Relaxed structures from a DFT study of N on C's site at the C core of the basal 90° Shockley partial in SiC (P63mc)

They can include metastable forms and reference structures, such as a clean host or a free molecule. Learned potentials proposed many of the starting structures, and made any amorphous part.

The defect in the dipole's cell (C447NSi448, net moment 1 μB), relaxed in r2SCAN:
896
Lattice="19.5527 -20.1928 -1.5565 17.7566 20.1928 1.5522 0 0 12.3107" pbc="T T T"
C 8.884 -5.487 -0.054
Si 8.892 -2.361 -0.119
C 17.577 -17.965 -0.01
Si 19.368 -17.342 -0.003
C 19.454 -15.449 -0.006
Si 15.938 -14.793 -0.009
Si 21.243 -14.825 -0.006
C 15.969 -12.902 -0.01
C 21.283 -12.922 -0.01
Si 14.205 -12.271 -0.011
Si 19.512 -12.288 -0.01
Si 24.853 -12.315 -0.017
C 14.203 -10.397 -0.013
C 19.52 -10.396 -0.011
C 24.866 -10.402 -0.013
Si 12.428 -9.783 -0.014
Si 17.742 -9.764 -0.012
Si 23.084 -9.758 -0.011
Si 28.432 -9.766 -0.015
C 12.41 -7.908 -0.019
C 17.721 -7.872 -0.013
C 23.076 -7.847 -0.011
C 28.441 -7.836 -0.009
Si 8.882 -7.341 -0.031
Si 14.17 -7.277 -0.015
Si 19.49 -7.241 -0.012
Si 24.858 -7.201 -0.009
Si 30.233 -7.209 -0.016
C 14.129 -5.401 -0.014
C 19.438 -5.351 -0.012
C 24.83 -5.288 -0.005
C 30.259 -5.291 -0.02
Si 5.403 -4.812 -0.011
Si 10.63 -4.842 -0.029
Si 15.874 -4.745 -0.014
Si 21.203 -4.707 -0.013
Si 32.079 -4.691 -0.01
Si 26.619 -4.62 0.03
C 10.61 -2.981 -0.035
C 5.481 -2.926 -0.002
C 15.773 -2.854 -0.011
C 21.089 -2.811 -0.016
C 32.161 -2.785 -0.014
Si 3.779 -2.24 0.023
Si 13.986 -2.248 -0.014
Si 19.27 -2.198 -0.013
Si 24.644 -2.117 0.009
Si 30.373 -2.108 -0.027
C 13.789 -0.361 0.008
C 19.063 -0.312 -0.01
C 36.006 -0.304 -0.001
Si 11.971 0.242 0.021
C 26.565 -2.685 0.09
C 4.037 -0.349 0.085
Si 5.912 0.233 0.141
Si 27.171 0.538 0.369
Si 9.32 0.182 1.271
C 8.046 -3.046 1.406
Si 25.081 0.535 1.4
C 8.959 2.076 1.431
C 20.229 -17.981 1.54
C 22.119 -15.468 1.536
C 16.805 -15.431 1.53
Si 23.919 -14.855 1.529
Si 18.583 -14.808 1.531
C 13.325 -12.879 1.529
C 18.622 -12.912 1.529
C 23.954 -12.942 1.525
Si 16.856 -12.279 1.528
Si 22.178 -12.297 1.528
C 11.548 -10.405 1.526
C 16.859 -10.396 1.526
C 22.191 -10.396 1.528
C 27.539 -10.414 1.524
Si 9.772 -9.801 1.525
Si 15.084 -9.772 1.526
Si 20.408 -9.762 1.528
Si 25.76 -9.758 1.526
C 9.762 -7.935 1.514
C 15.062 -7.889 1.523
C 20.392 -7.863 1.527
C 25.762 -7.835 1.529
Si 11.524 -7.309 1.52
Si 16.824 -7.254 1.525
Si 22.168 -7.227 1.528
Si 27.548 -7.191 1.535
C 6.247 -5.46 1.526
C 11.498 -5.44 1.517
C 16.772 -5.369 1.525
C 22.12 -5.332 1.528
C 27.556 -5.271 1.546
Si 8.018 -4.884 1.477
Si 13.236 -4.776 1.52
Si 18.527 -4.725 1.526
Si 23.893 -4.678 1.531
Si 29.383 -4.658 1.533
C 13.153 -2.886 1.523
C 18.413 -2.832 1.526
C 23.778 -2.783 1.533
C 29.454 -2.76 1.534
Si 11.377 -2.292 1.51
Si 16.61 -2.215 1.53
Si 21.942 -2.175 1.528
Si 33.114 -2.174 1.53
C 11.113 -0.409 1.544
C 16.396 -0.329 1.544
C 21.698 -0.293 1.525
C 33.357 -0.281 1.503
Si 19.9 0.329 1.532
Si 35.158 0.336 1.529
Si 29.925 0.395 1.525
C 14.386 2.179 1.537
C 19.729 2.221 1.534
C 24.913 2.387 1.549
Si 10.749 2.748 1.509
Si 16.158 2.822 1.535
Si 21.473 2.866 1.535
Si 31.857 2.896 1.546
C 5.248 4.692 1.543
C 10.685 4.651 1.527
C 16.07 4.712 1.536
C 21.399 4.75 1.542
C 31.92 4.782 1.545
Si 7.056 5.3 1.514
Si 12.469 5.311 1.533
Si 17.84 5.355 1.538
Si 23.149 5.405 1.55
Si 28.427 5.461 1.549
C 7.078 7.223 1.529
C 12.443 7.222 1.537
C 17.799 7.25 1.541
C 23.12 7.284 1.547
C 28.426 7.326 1.543
Si 10.654 7.848 1.535
Si 16.013 7.869 1.54
Si 21.343 7.888 1.544
Si 26.651 7.92 1.549
C 10.657 9.767 1.541
C 16.006 9.763 1.543
C 21.328 9.766 1.543
C 26.644 9.781 1.54
Si 14.228 10.4 1.543
Si 19.557 10.396 1.544
Si 24.868 10.388 1.542
C 14.249 12.307 1.547
C 19.569 12.286 1.547
C 24.866 12.257 1.54
Si 16.038 12.928 1.548
Si 21.344 12.899 1.546
C 2.88 -2.873 1.553
Si 6.354 -2.363 1.553
Si 27.661 -2.094 1.607
C 1.336 -0.318 1.56
Si 3.141 0.3 1.581
Si 14.571 0.286 1.563
C 3.349 2.192 1.561
C 30.083 2.289 1.559
Si 5.178 2.791 1.557
Si 26.664 2.993 1.601
C 26.666 4.849 1.573
C 16.092 14.823 1.552
C 21.384 14.78 1.55
Si 17.888 15.449 1.554
C 17.999 17.345 1.562
Si 16.252 17.994 1.557
C 28.155 -0.239 1.737
C 6.723 -0.531 1.796
C 8.249 -0.541 2.554
Si 8.792 -2.365 2.938
C 8.875 -5.482 3.032
Si 10.612 -4.824 3.047
C 10.565 -2.93 3.048
Si 24.685 -2.121 3.041
C 24.415 -0.237 2.997
C 30.818 -0.249 3.016
Si 22.56 0.36 3.043
Si 7.935 2.711 2.99
C 7.954 4.634 3.033
C 17.572 -17.964 3.07
Si 19.364 -17.341 3.075
C 19.451 -15.448 3.071
Si 15.949 -14.78 3.069
Si 21.24 -14.823 3.072
C 15.976 -12.895 3.068
C 21.282 -12.921 3.068
Si 14.207 -12.273 3.069
Si 19.51 -12.288 3.068
Si 24.855 -12.316 3.062
C 14.205 -10.4 3.066
C 19.52 -10.396 3.067
C 24.867 -10.403 3.065
Si 12.43 -9.787 3.062
Si 17.741 -9.765 3.066
Si 23.085 -9.759 3.066
Si 28.432 -9.765 3.065
C 12.414 -7.916 3.054
C 17.719 -7.873 3.064
C 23.077 -7.847 3.067
C 28.441 -7.835 3.074
Si 8.881 -7.34 3.052
Si 14.171 -7.278 3.058
Si 19.489 -7.242 3.065
Si 24.859 -7.202 3.068
Si 30.233 -7.209 3.076
C 14.129 -5.4 3.055
C 19.435 -5.352 3.065
C 24.833 -5.292 3.067
C 30.261 -5.291 3.085
Si 5.401 -4.821 3.077
Si 15.872 -4.743 3.062
Si 21.2 -4.709 3.066
Si 32.085 -4.699 3.076
Si 26.622 -4.623 3.075
C 5.481 -2.945 3.095
C 15.766 -2.85 3.064
C 21.082 -2.816 3.065
C 32.18 -2.803 3.081
C 26.573 -2.69 3.078
Si 3.774 -2.25 3.095
Si 13.972 -2.245 3.068
Si 19.266 -2.199 3.065
Si 30.411 -2.112 3.071
C 3.96 -0.352 3.125
C 13.69 -0.364 3.114
C 19.052 -0.314 3.062
C 35.995 -0.302 3.08
Si 0.498 0.32 3.101
Si 17.253 0.312 3.07
Si 32.561 0.361 3.054
C 6.063 2.126 3.083
C 11.661 2.119 3.075
C 17.076 2.205 3.07
C 22.358 2.247 3.076
C 32.709 2.256 3.079
C 27.527 2.378 3.148
Si 2.485 2.829 3.102
Si 13.455 2.781 3.077
Si 18.83 2.844 3.07
Si 24.074 2.931 3.098
Si 34.483 2.872 3.08
Si 29.277 3.001 3.094
C 13.378 4.679 3.073
C 18.744 4.731 3.076
C 24.033 4.802 3.099
C 29.3 4.853 3.083
Si 9.758 5.274 3.063
Si 15.159 5.334 3.076
Si 20.503 5.375 3.079
Si 25.784 5.447 3.107
Si 31.07 5.439 3.083
C 9.758 7.203 3.073
C 15.122 7.238 3.079
C 20.464 7.263 3.082
C 25.771 7.314 3.091
Si 7.978 7.857 3.071
Si 13.333 7.858 3.079
Si 18.684 7.878 3.08
Si 23.995 7.906 3.086
Si 29.31 7.923 3.083
C 13.331 9.764 3.082
C 18.672 9.765 3.082
C 23.983 9.773 3.081
Si 11.552 10.416 3.081
Si 16.898 10.398 3.082
Si 22.21 10.39 3.083
C 11.567 12.34 3.085
C 16.916 12.296 3.086
C 22.213 12.269 3.084
Si 13.364 12.949 3.085
Si 18.697 12.917 3.087
Si 23.986 12.867 3.08
C 13.409 14.85 3.087
C 18.749 14.806 3.092
Si 20.533 15.426 3.092
Si 15.219 15.466 3.09
C 15.324 17.365 3.093
Si 18.904 17.978 3.103
Si 5.752 0.236 3.175
Si 11.805 0.221 3.151
Si 27.876 0.565 3.443
Si 8.32 0.207 4.338
C 8.048 -3.013 4.521
Si 29.969 0.541 4.473
C 8.792 2.076 4.519
C 20.227 -17.978 4.613
Si 22.034 -17.359 4.619
C 22.118 -15.465 4.61
C 16.803 -15.433 4.609
Si 23.919 -14.851 4.604
Si 18.583 -14.809 4.611
C 13.323 -12.887 4.607
C 18.622 -12.912 4.608
C 23.953 -12.941 4.601
Si 16.856 -12.279 4.608
Si 22.178 -12.297 4.606
C 11.55 -10.406 4.603
C 16.859 -10.396 4.606
C 22.191 -10.396 4.605
C 27.538 -10.415 4.602
Si 9.773 -9.806 4.601
Si 15.083 -9.771 4.603
Si 20.409 -9.762 4.605
Si 25.76 -9.758 4.604
C 9.765 -7.944 4.589
C 15.06 -7.887 4.6
C 20.393 -7.861 4.604
C 25.76 -7.834 4.608
Si 11.526 -7.318 4.588
Si 16.823 -7.254 4.602
Si 22.17 -7.225 4.605
Si 27.543 -7.182 4.613
C 6.252 -5.464 4.607
C 11.504 -5.454 4.578
C 16.771 -5.369 4.601
C 22.127 -5.327 4.604
C 27.534 -5.247 4.625
Si 8.015 -4.872 4.569
Si 13.245 -4.794 4.596
Si 18.526 -4.726 4.603
Si 23.905 -4.671 4.604
Si 29.338 -4.607 4.61
C 2.882 -2.867 4.634
C 13.178 -2.913 4.6
C 18.413 -2.833 4.603
C 23.812 -2.767 4.595
C 29.336 -2.632 4.606
Si 11.408 -2.361 4.616
Si 6.367 -2.301 4.63
Si 16.613 -2.216 4.603
Si 21.954 -2.173 4.596
Si 33.124 -2.175 4.612
C 16.411 -0.329 4.604
C 21.701 -0.293 4.572
C 33.357 -0.282 4.609
Si 14.599 0.288 4.612
Si 19.902 0.328 4.589
Si 35.154 0.337 4.621
Si 25.122 0.387 4.597
C 3.364 2.187 4.645
C 14.403 2.181 4.606
C 19.726 2.221 4.607
C 24.96 2.285 4.63
C 30.141 2.392 4.622
Si 10.684 2.682 4.593
Si 5.199 2.779 4.642
Si 16.167 2.825 4.608
Si 21.467 2.866 4.611
Si 31.891 2.938 4.619
C 10.655 4.617 4.606
C 5.255 4.684 4.624
C 16.075 4.714 4.613
C 21.396 4.752 4.618
C 26.664 4.835 4.649
C 31.94 4.811 4.62
Si 7.064 5.288 4.596
Si 12.453 5.294 4.61
Si 17.844 5.357 4.615
Si 23.143 5.418 4.626
Si 28.427 5.45 4.632
C 7.08 7.216 4.608
C 12.436 7.214 4.615
C 17.801 7.252 4.619
C 23.116 7.292 4.624
C 28.426 7.319 4.624
Si 10.652 7.851 4.613
Si 16.015 7.87 4.617
Si 21.34 7.891 4.621
Si 26.652 7.917 4.627
C 10.657 9.769 4.618
C 16.007 9.765 4.62
C 21.327 9.767 4.621
C 26.644 9.778 4.617
Si 14.229 10.403 4.62
Si 19.556 10.396 4.622
Si 24.868 10.386 4.62
C 14.249 12.31 4.624
C 19.568 12.285 4.625
C 24.865 12.255 4.617
Si 16.038 12.929 4.625
Si 21.343 12.896 4.625
C 16.092 14.824 4.629
C 21.382 14.776 4.63
Si 17.887 15.45 4.632
C 17.998 17.348 4.64
Si 16.248 17.994 4.635
Si 27.381 -2.065 4.673
C 6.573 -0.405 4.722
C 1.352 -0.318 4.65
Si 3.172 0.296 4.681
Si 26.67 2.974 4.675
C 11.012 -0.533 4.813
C 26.896 -0.233 4.798
C 9.473 -0.559 5.541
Si 8.972 -2.388 5.987
C 17.577 -17.965 6.146
C 19.454 -15.449 6.149
Si 15.938 -14.793 6.147
Si 21.242 -14.824 6.15
C 15.97 -12.903 6.145
C 21.283 -12.922 6.146
Si 14.206 -12.272 6.144
Si 19.512 -12.288 6.146
Si 24.854 -12.316 6.14
C 14.204 -10.398 6.142
C 19.52 -10.396 6.144
C 24.866 -10.403 6.143
Si 12.429 -9.786 6.141
Si 17.742 -9.764 6.143
Si 23.084 -9.759 6.144
Si 28.432 -9.765 6.141
C 12.41 -7.912 6.135
C 17.72 -7.872 6.141
C 23.076 -7.847 6.145
C 28.441 -7.835 6.147
Si 8.882 -7.352 6.126
Si 14.17 -7.279 6.14
Si 19.49 -7.241 6.142
Si 24.858 -7.201 6.146
Si 30.233 -7.209 6.139
C 8.888 -5.505 6.101
C 14.13 -5.402 6.139
C 19.438 -5.351 6.141
C 30.259 -5.291 6.135
Si 10.643 -4.885 6.135
Si 5.404 -4.813 6.145
Si 15.875 -4.747 6.141
Si 21.203 -4.707 6.142
Si 32.079 -4.691 6.146
C 10.653 -3.055 6.14
C 15.778 -2.856 6.143
C 21.09 -2.812 6.137
C 32.16 -2.785 6.141
Si 13.993 -2.251 6.142
Si 19.272 -2.198 6.139
Si 30.373 -2.108 6.128
C 19.071 -0.312 6.137
C 24.237 -0.262 6.1
C 30.64 -0.216 6.08
Si 17.262 0.312 6.141
Si 22.494 0.35 6.123
Si 32.494 0.372 6.127
C 11.696 2.123 6.126
C 17.078 2.205 6.147
C 22.349 2.246 6.147
Si 7.955 2.716 6.108
Si 13.473 2.797 6.138
Si 18.832 2.842 6.149
C 7.96 4.638 6.134
C 13.386 4.689 6.147
Si 9.761 5.28 6.143
Si 7.978 7.856 6.15
Si 19.367 -17.342 6.152
C 24.83 -5.288 6.15
Si 26.619 -4.62 6.186
C 5.484 -2.926 6.156
C 26.565 -2.685 6.246
Si 3.783 -2.239 6.179
Si 24.644 -2.117 6.164
C 13.798 -0.363 6.153
C 4.045 -0.347 6.243
C 36.004 -0.304 6.154
Si 11.999 0.23 6.186
Si 0.49 0.323 6.174
C 6.098 2.138 6.2
C 32.697 2.257 6.158
C 27.516 2.355 6.226
Si 24.068 2.935 6.152
Si 29.268 2.949 6.176
Si 34.479 2.868 6.162
C 18.745 4.73 6.154
C 24.03 4.804 6.157
C 29.294 4.822 6.169
Si 15.164 5.34 6.15
Si 20.504 5.374 6.157
Si 25.784 5.445 6.181
Si 31.063 5.428 6.161
C 9.759 7.207 6.151
C 15.125 7.241 6.155
C 20.465 7.262 6.16
C 25.77 7.312 6.168
Si 13.335 7.858 6.153
Si 18.685 7.879 6.158
Si 23.995 7.904 6.164
Si 29.311 7.924 6.16
C 13.333 9.763 6.157
C 18.672 9.765 6.16
C 23.983 9.771 6.159
Si 11.554 10.411 6.159
Si 16.898 10.399 6.16
Si 22.21 10.39 6.161
C 11.573 12.329 6.163
C 16.916 12.297 6.164
C 22.214 12.269 6.162
Si 13.367 12.946 6.165
Si 18.697 12.918 6.165
Si 23.988 12.864 6.159
C 13.415 14.846 6.169
C 18.748 14.808 6.17
Si 20.533 15.429 6.172
Si 15.221 15.465 6.169
C 15.33 17.363 6.174
Si 18.906 17.979 6.184
Si 5.926 0.243 6.306
Si 27.171 0.538 6.525
Si 9.425 0.198 7.396
C 8.069 -3.029 7.534
Si 8.026 -4.877 7.621
Si 25.081 0.535 7.556
C 8.978 2.084 7.586
C 20.228 -17.981 7.695
C 22.118 -15.467 7.691
C 16.805 -15.431 7.685
Si 23.919 -14.855 7.685
Si 18.583 -14.808 7.686
C 13.326 -12.879 7.684
C 18.622 -12.912 7.684
C 23.953 -12.943 7.681
Si 16.856 -12.28 7.683
Si 22.178 -12.297 7.684
C 11.549 -10.405 7.683
C 16.859 -10.396 7.681
C 22.191 -10.396 7.683
C 27.54 -10.415 7.679
Si 9.772 -9.803 7.682
Si 15.084 -9.774 7.681
Si 20.408 -9.763 7.683
Si 25.761 -9.759 7.682
C 9.763 -7.938 7.672
C 15.062 -7.891 7.678
C 20.391 -7.863 7.682
C 25.762 -7.836 7.685
Si 11.529 -7.321 7.681
Si 16.825 -7.256 7.68
Si 22.168 -7.227 7.683
Si 27.548 -7.191 7.69
C 6.253 -5.457 7.679
C 11.509 -5.46 7.682
C 16.775 -5.371 7.679
C 22.12 -5.332 7.683
C 27.556 -5.271 7.702
Si 13.244 -4.784 7.678
Si 18.53 -4.727 7.68
Si 23.893 -4.678 7.687
Si 29.383 -4.658 7.689
C 2.878 -2.874 7.705
C 13.175 -2.895 7.683
C 18.421 -2.834 7.679
C 23.778 -2.783 7.688
C 29.453 -2.76 7.689
Si 6.372 -2.357 7.699
Si 11.406 -2.308 7.668
Si 16.622 -2.216 7.68
Si 21.942 -2.176 7.683
Si 33.113 -2.174 7.685
C 11.193 -0.419 7.709
C 1.332 -0.318 7.712
C 16.43 -0.33 7.683
C 21.698 -0.293 7.679
C 33.356 -0.281 7.659
Si 3.137 0.302 7.731
Si 14.627 0.291 7.688
Si 19.901 0.328 7.685
Si 35.157 0.336 7.684
Si 29.925 0.395 7.681
C 3.349 2.193 7.715
C 14.4 2.183 7.683
C 19.729 2.221 7.689
C 30.083 2.289 7.715
C 24.912 2.387 7.704
Si 5.18 2.796 7.712
Si 10.765 2.76 7.66
Si 16.166 2.827 7.686
Si 21.473 2.865 7.69
Si 31.857 2.895 7.701
C 5.248 4.694 7.699
C 10.692 4.659 7.679
C 16.075 4.716 7.69
C 21.399 4.75 7.697
C 26.666 4.849 7.729
C 31.92 4.782 7.7
Si 7.06 5.293 7.676
Si 12.474 5.317 7.687
Si 17.844 5.358 7.693
Si 23.149 5.405 7.705
Si 28.427 5.461 7.704
C 7.08 7.218 7.688
C 12.445 7.226 7.692
C 17.801 7.252 7.696
C 23.12 7.284 7.703
C 28.427 7.326 7.698
Si 10.655 7.849 7.692
Si 16.015 7.871 7.695
Si 21.343 7.888 7.699
Si 26.651 7.918 7.705
C 10.657 9.768 7.697
C 16.007 9.765 7.698
C 21.328 9.765 7.699
C 26.644 9.779 7.696
Si 14.229 10.401 7.699
Si 19.557 10.396 7.7
Si 24.867 10.384 7.698
C 14.249 12.307 7.703
C 19.569 12.286 7.703
C 24.865 12.251 7.695
Si 16.038 12.928 7.704
Si 21.345 12.898 7.702
C 16.092 14.822 7.708
C 21.385 14.78 7.706
Si 17.887 15.448 7.71
C 17.997 17.345 7.717
Si 16.25 17.994 7.712
Si 27.661 -2.094 7.762
Si 26.664 2.993 7.756
C 6.757 -0.525 7.944
C 28.155 -0.239 7.893
C 8.314 -0.538 8.693
Si 8.812 -2.362 9.074
Si 7.95 2.678 9.15
C 17.572 -17.964 9.225
Si 19.364 -17.341 9.23
C 19.451 -15.448 9.227
Si 15.949 -14.78 9.225
Si 21.24 -14.824 9.227
C 15.976 -12.895 9.224
C 21.281 -12.922 9.223
Si 14.208 -12.273 9.224
Si 19.51 -12.288 9.224
Si 24.856 -12.317 9.217
C 14.206 -10.4 9.222
C 19.52 -10.396 9.222
C 24.867 -10.404 9.22
Si 12.431 -9.788 9.221
Si 17.741 -9.766 9.221
Si 23.085 -9.759 9.222
Si 28.432 -9.765 9.221
C 12.416 -7.918 9.217
C 17.72 -7.873 9.22
C 23.077 -7.848 9.222
C 28.441 -7.835 9.23
Si 8.88 -7.333 9.207
Si 14.174 -7.28 9.216
Si 19.489 -7.242 9.221
Si 24.859 -7.202 9.223
Si 30.233 -7.209 9.231
C 8.875 -5.47 9.186
C 14.136 -5.405 9.213
C 19.436 -5.353 9.221
C 24.832 -5.292 9.223
C 30.261 -5.291 9.24
Si 5.403 -4.818 9.227
Si 10.617 -4.825 9.201
Si 15.879 -4.746 9.218
Si 21.201 -4.709 9.221
Si 32.085 -4.699 9.232
Si 26.622 -4.623 9.23
C 5.483 -2.943 9.236
C 10.574 -2.936 9.194
C 15.784 -2.855 9.219
C 21.084 -2.817 9.22
C 32.18 -2.803 9.237
C 26.573 -2.69 9.233
Si 3.774 -2.249 9.242
Si 14 -2.245 9.219
Si 19.268 -2.2 9.221
Si 24.684 -2.121 9.197
Si 30.411 -2.112 9.227
C 13.803 -0.358 9.227
C 19.056 -0.315 9.218
C 35.995 -0.302 9.235
C 24.413 -0.237 9.153
C 30.818 -0.249 9.172
Si 11.972 0.25 9.222
Si 17.26 0.312 9.225
Si 22.558 0.36 9.199
Si 32.561 0.361 9.21
C 6.066 2.126 9.233
C 11.693 2.132 9.211
C 17.076 2.205 9.225
C 22.357 2.247 9.232
C 32.709 2.256 9.234
Si 13.474 2.796 9.226
Si 18.83 2.844 9.226
Si 34.483 2.871 9.235
Si 29.277 3.001 9.249
C 7.961 4.613 9.196
C 13.388 4.688 9.227
C 18.745 4.731 9.231
C 29.3 4.853 9.239
Si 9.762 5.267 9.219
Si 15.165 5.34 9.231
Si 20.504 5.375 9.235
Si 31.07 5.439 9.239
C 9.758 7.199 9.229
C 15.125 7.241 9.234
C 20.465 7.263 9.237
C 25.771 7.314 9.247
Si 7.979 7.856 9.228
Si 13.334 7.858 9.234
Si 18.685 7.879 9.236
Si 23.995 7.905 9.242
Si 29.311 7.923 9.238
C 13.332 9.765 9.238
C 18.672 9.765 9.238
C 23.983 9.772 9.238
Si 11.552 10.416 9.237
Si 16.898 10.399 9.238
Si 22.21 10.391 9.238
C 11.567 12.34 9.241
C 16.916 12.296 9.242
C 22.215 12.271 9.24
Si 13.364 12.949 9.241
Si 18.697 12.917 9.243
Si 23.988 12.869 9.234
C 13.409 14.85 9.243
C 18.749 14.806 9.247
Si 20.533 15.426 9.247
Si 15.218 15.466 9.246
C 15.324 17.365 9.248
C 3.954 -0.352 9.267
Si 5.745 0.241 9.305
Si 0.496 0.32 9.255
C 27.527 2.378 9.303
Si 2.484 2.829 9.256
Si 24.073 2.93 9.254
C 24.032 4.802 9.255
Si 25.784 5.447 9.262
Si 18.903 17.978 9.257
Si 27.876 0.565 9.598
Si 8.301 0.16 10.583
Si 29.969 0.541 10.629
C 9.764 -7.936 10.744
Si 11.525 -7.309 10.748
C 11.503 -5.439 10.739
Si 8.017 -4.85 10.723
C 8.049 -2.977 10.673
C 13.188 -2.918 10.75
Si 11.419 -2.338 10.741
C 21.698 -0.293 10.73
Si 19.898 0.328 10.749
C 8.809 2.018 10.7
Si 10.701 2.66 10.743
Si 7.065 5.281 10.75
C 20.228 -17.979 10.768
Si 22.035 -17.362 10.774
C 22.118 -15.466 10.765
C 16.803 -15.433 10.764
Si 23.919 -14.854 10.759
Si 18.583 -14.809 10.766
C 13.322 -12.886 10.763
C 18.622 -12.913 10.764
C 23.953 -12.942 10.756
Si 16.856 -12.279 10.763
Si 22.178 -12.297 10.761
C 11.549 -10.405 10.759
C 16.859 -10.396 10.761
C 22.191 -10.396 10.761
C 27.539 -10.416 10.756
Si 9.773 -9.801 10.756
Si 15.084 -9.771 10.76
Si 20.409 -9.762 10.761
Si 25.761 -9.758 10.759
C 15.062 -7.887 10.757
C 20.393 -7.861 10.76
C 25.761 -7.834 10.763
Si 16.824 -7.255 10.759
Si 22.17 -7.225 10.761
Si 27.544 -7.182 10.768
C 6.255 -5.454 10.76
C 16.773 -5.37 10.759
C 22.127 -5.327 10.76
C 27.534 -5.247 10.78
Si 13.251 -4.792 10.75
Si 18.528 -4.726 10.76
Si 23.904 -4.671 10.76
Si 29.338 -4.607 10.765
C 2.884 -2.867 10.785
C 18.416 -2.834 10.761
C 23.812 -2.767 10.751
C 29.336 -2.632 10.762
Si 6.349 -2.294 10.771
Si 16.617 -2.216 10.762
Si 21.953 -2.173 10.753
Si 33.125 -2.175 10.767
Si 27.38 -2.065 10.828
C 11.388 -0.505 10.772
C 6.526 -0.402 10.839
C 1.352 -0.319 10.803
C 16.421 -0.33 10.767
C 33.357 -0.282 10.765
Si 3.171 0.294 10.83
Si 14.615 0.289 10.773
Si 35.155 0.337 10.777
Si 25.121 0.387 10.752
C 3.365 2.185 10.798
C 14.404 2.183 10.764
C 19.724 2.22 10.765
C 24.96 2.285 10.785
C 30.141 2.392 10.778
Si 5.2 2.775 10.794
Si 16.168 2.825 10.766
Si 21.466 2.866 10.768
Si 31.891 2.938 10.775
Si 26.67 2.974 10.83
C 10.658 4.603 10.758
C 5.255 4.681 10.779
C 16.077 4.715 10.769
C 21.396 4.751 10.774
C 26.664 4.835 10.804
C 31.94 4.811 10.776
Si 12.455 5.29 10.764
Si 17.844 5.357 10.771
Si 23.143 5.418 10.781
Si 28.427 5.45 10.787
C 7.081 7.212 10.762
C 12.436 7.211 10.77
C 17.801 7.252 10.774
C 23.116 7.292 10.78
C 28.426 7.319 10.779
Si 10.652 7.848 10.768
Si 16.016 7.871 10.773
Si 21.34 7.891 10.777
Si 26.652 7.918 10.783
C 10.657 9.768 10.774
C 16.007 9.765 10.776
C 21.327 9.768 10.777
C 26.643 9.779 10.774
Si 14.229 10.403 10.776
Si 19.556 10.397 10.778
Si 24.868 10.388 10.775
C 14.249 12.31 10.779
C 19.569 12.286 10.781
C 24.866 12.259 10.772
Si 16.038 12.929 10.781
Si 21.344 12.898 10.78
C 16.092 14.824 10.784
C 21.383 14.778 10.783
Si 17.887 15.45 10.787
C 17.997 17.348 10.794
Si 16.248 17.994 10.79
C 26.895 -0.233 10.953
N 8.957 -0.597 12.038
C 30.64 -0.216 12.236
C 24.236 -0.262 12.256
Si 0.494 0.321 12.329
Si 17.25 0.312 12.31
Si 22.493 0.35 12.279
Si 32.494 0.372 12.282
C 11.691 2.125 12.288
C 17.073 2.204 12.308
C 22.349 2.246 12.302
C 32.697 2.257 12.313
Si 7.95 2.708 12.267
Si 13.47 2.793 12.296
Si 18.829 2.841 12.307
Si 24.068 2.935 12.307
Si 29.269 2.949 12.332
Si 34.479 2.869 12.317
C 7.96 4.631 12.287
C 13.384 4.686 12.304
C 18.744 4.729 12.31
C 24.03 4.804 12.313
C 29.294 4.822 12.325
Si 9.761 5.271 12.295
Si 15.163 5.338 12.306
Si 20.503 5.373 12.313
Si 25.784 5.445 12.336
Si 31.063 5.428 12.317
C 9.759 7.201 12.305
C 15.125 7.239 12.31
C 20.464 7.262 12.315
C 25.77 7.312 12.323
Si 7.978 7.855 12.303
Si 13.334 7.856 12.308
Si 18.684 7.878 12.314
Si 23.995 7.906 12.319
Si 29.31 7.925 12.316
C 13.333 9.762 12.313
C 18.672 9.765 12.316
C 23.984 9.773 12.315
Si 11.554 10.41 12.314
Si 16.898 10.399 12.316
Si 22.211 10.392 12.316
C 11.573 12.328 12.319
C 16.916 12.297 12.319
C 22.217 12.273 12.317
Si 13.367 12.946 12.32
Si 18.697 12.918 12.32
Si 23.991 12.872 12.313
C 13.415 14.846 12.325
C 18.749 14.808 12.324
Si 20.534 15.429 12.325
Si 15.221 15.465 12.325
C 15.331 17.363 12.329
Si 18.907 17.979 12.337
C 6.095 2.131 12.353
C 27.516 2.355 12.382
